Relaxed structures from a DFT study of CH3 adsorbed on amorphous SiO2 with 4.1 OH per nm²

They can include metastable forms and reference structures, such as a clean host or a free molecule. Learned potentials proposed many of the starting structures, and made any amorphous part.

A slab (CH15O60Si29, net moment 1 μB), relaxed in r2SCAN+rVV10 with the first 34 atoms held:
105
Lattice="12.0481 0 0 -0.1842 12.0409 0 0 0 28" pbc="T T F"
H 6.495 8.504 5
H 1.397 2.37 5.221
H 5.891 4.253 5.189
H 11.44 11.547 5.236
O 0.269 11.591 5.618
O 0.771 2.226 5.933
O 8.161 3.645 6.092
H 10.633 4.226 6.212
Si 6.606 3.958 6.436
Si 6.571 8.685 6.449
Si 0.771 0.764 6.654
O 7.192 10.182 6.744
H 2.94 4.14 6.884
Si 9.444 3.98 7.027
O 5.941 2.668 7.147
O 7.549 7.546 7.092
O 5.076 8.57 7.086
O 2.237 0.405 7.21
O 6.488 5.182 7.481
O 9.145 0.083 7.704
O 11.695 0.874 7.784
O 9.067 5.368 7.81
O 3.884 10.753 7.875
O 9.703 2.679 7.951
Si 7.654 6.183 7.968
Si 7.948 10.878 8
Si 3.326 0.06 8.346
Si 10.2 1.178 8.301
Si 4.285 9.267 8.312
O 8.806 9.659 8.647
O 2.967 8.441 8.835
O 6.863 11.426 9.101
O 5.329 9.28 9.562
O 2.308 11.819 9.685
Si 3.011 4.297 8.331
O 2.999 5.892 8.474
O 4.472 1.165 8.66
Si 5.359 2.518 8.663
O 4.387 3.755 8.984
O 1.813 3.577 9.15
O 7.311 6.409 9.536
Si 2.839 7.025 9.583
O 6.531 2.629 9.797
O 10.347 1.091 9.899
Si 9.199 9.474 10.217
O 1.401 6.799 10.3
O 11.738 3.28 10.535
O 10.685 9.978 10.518
O 4.126 7.04 10.587
O 9.057 3.195 10.734
Si 1.306 3.308 10.67
O 8.991 7.956 10.712
Si 7.111 11.496 10.705
Si 10.465 2.367 10.9
Si 4.955 8.409 10.917
O 7.963 0.873 11.046
Si 7.632 2.449 10.967
Si 7.644 7.088 10.952
Si 2.005 0.278 11.142
O 8.176 10.362 11.102
O 1.948 1.91 11.216
O 0.332 11.77 11.37
O 6.403 7.995 11.496
O 1.71 4.574 11.633
O 5.877 11.349 11.745
Si 1.187 6.114 11.765
Si 11.431 10.562 11.831
O 3.996 9.273 11.878
O 7.925 6.049 12.17
O 2.762 11.621 12.268
O 10.707 1.827 12.386
O 11.72 6.121 12.376
O 0.235 9.305 12.389
O 7.182 2.798 12.497
O 1.971 7.17 12.734
O 10.369 11.216 12.891
Si 3.369 10.29 12.974
Si 1.182 8.447 13.394
Si 5.957 11.303 13.393
Si 10.384 0.698 13.493
H 8.023 10.442 13.6
Si 8.249 6.515 13.691
O 9.705 7.215 13.738
Si 7.462 1.849 13.79
O 8.814 0.967 13.871
Si 11.202 6.598 13.857
O 2.299 9.493 13.902
O 7.119 10.277 13.899
O 6.282 0.769 13.967
O 4.567 10.735 13.954
H 6.99 8.311 14.217
O 7.111 7.367 14.413
O 0.158 7.738 14.449
O 8.49 5.132 14.63
H 7.955 4.232 14.744
O 11.357 0.808 14.764
H 9.515 5.022 14.845
H 11.541 4.502 14.879
O 10.966 5.324 14.872
O 7.409 2.947 15.02
H 11.583 1.717 15.055
C 7.562 2.53 16.4
H 6.853 1.73 16.61
H 8.585 2.194 16.573
H 7.337 3.393 17.022

A slab (CH15O60Si29, net moment 1 μB), relaxed in r2SCAN+rVV10 with the first 34 atoms held:
105
Lattice="12.0481 0 0 -0.1842 12.0409 0 0 0 28" pbc="T T F"
H 6.495 8.504 5
H 1.397 2.37 5.221
H 5.891 4.253 5.189
H 11.44 11.547 5.236
O 0.269 11.591 5.618
O 0.771 2.226 5.933
O 8.161 3.645 6.092
H 10.633 4.226 6.212
Si 6.606 3.958 6.436
Si 6.571 8.685 6.449
Si 0.771 0.764 6.654
O 7.192 10.182 6.744
H 2.94 4.14 6.884
Si 9.444 3.98 7.027
O 5.941 2.668 7.147
O 7.549 7.546 7.092
O 5.076 8.57 7.086
O 2.237 0.405 7.21
O 6.488 5.182 7.481
O 9.145 0.083 7.704
O 11.695 0.874 7.784
O 9.067 5.368 7.81
O 3.884 10.753 7.875
O 9.703 2.679 7.951
Si 7.654 6.183 7.968
Si 7.948 10.878 8
Si 3.326 0.06 8.346
Si 10.2 1.178 8.301
Si 4.285 9.267 8.312
O 8.806 9.659 8.647
O 2.967 8.441 8.835
O 6.863 11.426 9.101
O 5.329 9.28 9.562
O 2.308 11.819 9.685
Si 3.013 4.294 8.33
O 3.01 5.89 8.459
O 4.472 1.164 8.66
Si 5.366 2.515 8.668
O 4.383 3.746 8.988
O 1.805 3.592 9.158
O 7.32 6.419 9.535
Si 2.852 7.02 9.572
O 6.532 2.628 9.806
O 10.35 1.091 9.902
Si 9.199 9.471 10.214
O 1.409 6.785 10.28
O 10.688 9.986 10.493
O 11.73 3.267 10.563
O 4.136 7.028 10.576
Si 1.299 3.306 10.672
O 8.999 7.958 10.713
Si 7.108 11.49 10.705
O 9.047 3.177 10.783
Si 10.453 2.351 10.923
Si 4.96 8.402 10.911
O 7.962 0.864 11.035
Si 7.609 2.437 11.007
Si 7.653 7.083 10.964
Si 2.014 0.279 11.143
O 8.185 10.364 11.103
O 1.952 1.913 11.222
O 0.338 11.778 11.366
O 6.408 8.001 11.489
O 1.688 4.569 11.649
Si 1.177 6.119 11.745
O 5.868 11.323 11.73
O 3.966 9.256 11.849
Si 11.437 10.563 11.803
O 7.933 6.05 12.169
O 11.709 6.145 12.34
O 0.243 9.303 12.349
O 2.766 11.62 12.27
O 10.722 1.81 12.413
O 7.125 2.764 12.517
O 1.967 7.161 12.722
O 10.381 11.208 12.871
Si 3.37 10.274 12.959
Si 1.177 8.448 13.368
Si 5.951 11.282 13.383
Si 10.298 0.667 13.479
H 8.019 10.424 13.532
Si 8.228 6.47 13.725
O 9.691 7.203 13.743
O 8.741 0.934 13.802
Si 11.18 6.618 13.824
Si 7.384 1.852 13.863
O 2.286 9.492 13.885
O 7.13 10.268 13.87
O 4.573 10.677 13.939
O 6.222 0.737 13.952
H 7.017 8.343 14.141
H 0.201 3.703 14.186
O 7.096 7.403 14.364
O 0.148 7.753 14.418
O 8.356 5.121 14.63
O 11.206 0.769 14.812
O 11.106 5.324 14.813
H 9.274 4.957 14.912
H 7.559 3.717 15.038
C 0.165 4.432 14.999
H 1.108 4.983 15.042
O 7.349 2.769 15.174
H 10.885 1.341 15.515
H 0.021 3.916 15.946
H 9.508 2.651 16.143

A slab (CH15O60Si29, net moment 1 μB), relaxed in r2SCAN+rVV10 with the first 34 atoms held:
105
Lattice="12.0481 0 0 -0.1842 12.0409 0 0 0 28" pbc="T T F"
H 6.495 8.504 5
H 1.397 2.37 5.221
H 5.891 4.253 5.189
H 11.44 11.547 5.236
O 0.269 11.591 5.618
O 0.771 2.226 5.933
O 8.161 3.645 6.092
H 10.633 4.226 6.212
Si 6.606 3.958 6.436
Si 6.571 8.685 6.449
Si 0.771 0.764 6.654
O 7.192 10.182 6.744
H 2.94 4.14 6.884
Si 9.444 3.98 7.027
O 5.941 2.668 7.147
O 7.549 7.546 7.092
O 5.076 8.57 7.086
O 2.237 0.405 7.21
O 6.488 5.182 7.481
O 9.145 0.083 7.704
O 11.695 0.874 7.784
O 9.067 5.368 7.81
O 3.884 10.753 7.875
O 9.703 2.679 7.951
Si 7.654 6.183 7.968
Si 7.948 10.878 8
Si 3.326 0.06 8.346
Si 10.2 1.178 8.301
Si 4.285 9.267 8.312
O 8.806 9.659 8.647
O 2.967 8.441 8.835
O 6.863 11.426 9.101
O 5.329 9.28 9.562
O 2.308 11.819 9.685
Si 3.019 4.296 8.328
O 3.023 5.893 8.45
O 4.472 1.164 8.66
Si 5.367 2.514 8.669
O 4.386 3.746 8.988
O 1.809 3.599 9.156
O 7.324 6.419 9.537
Si 2.854 7.017 9.565
O 6.53 2.623 9.809
O 10.354 1.097 9.902
Si 9.197 9.475 10.215
O 1.407 6.772 10.261
O 11.73 3.282 10.548
O 10.682 10.001 10.501
O 4.134 7.027 10.575
Si 1.298 3.311 10.668
O 9.002 7.961 10.715
Si 7.107 11.491 10.705
O 9.043 3.182 10.775
Si 10.453 2.367 10.912
Si 4.96 8.4 10.91
O 7.967 0.862 11.033
Si 7.61 2.435 11.01
Si 7.657 7.084 10.966
Si 2.015 0.28 11.144
O 8.178 10.361 11.104
O 1.945 1.914 11.215
O 0.344 11.771 11.386
O 6.406 7.996 11.49
O 1.693 4.569 11.649
Si 1.18 6.12 11.733
O 5.864 11.323 11.726
O 3.965 9.256 11.846
Si 11.426 10.568 11.818
O 7.946 6.055 12.172
O 11.717 6.134 12.343
O 2.781 11.63 12.265
O 10.728 1.833 12.403
O 0.208 9.297 12.373
O 7.132 2.758 12.521
O 1.966 7.179 12.694
O 10.367 11.222 12.886
Si 3.373 10.278 12.954
Si 1.177 8.448 13.367
Si 5.954 11.277 13.378
Si 10.306 0.703 13.47
H 8.017 10.417 13.485
Si 8.244 6.465 13.731
O 8.748 0.936 13.807
Si 11.205 6.594 13.834
O 9.715 7.18 13.762
Si 7.385 1.852 13.874
O 2.269 9.516 13.872
O 7.139 10.265 13.855
O 4.578 10.667 13.938
O 6.228 0.728 13.95
H 7.038 8.349 14.118
O 7.123 7.415 14.365
O 0.168 7.736 14.427
O 8.343 5.115 14.635
O 11.261 0.961 14.752
O 11.115 5.301 14.828
H 4.258 6.29 14.82
H 11.836 4.671 14.887
H 9.248 4.928 14.934
H 7.536 3.701 15.069
O 7.314 2.756 15.183
H 11.173 0.399 15.523
C 3.858 7.058 15.463
H 4.455 7.927 15.691
H 2.876 6.949 15.899
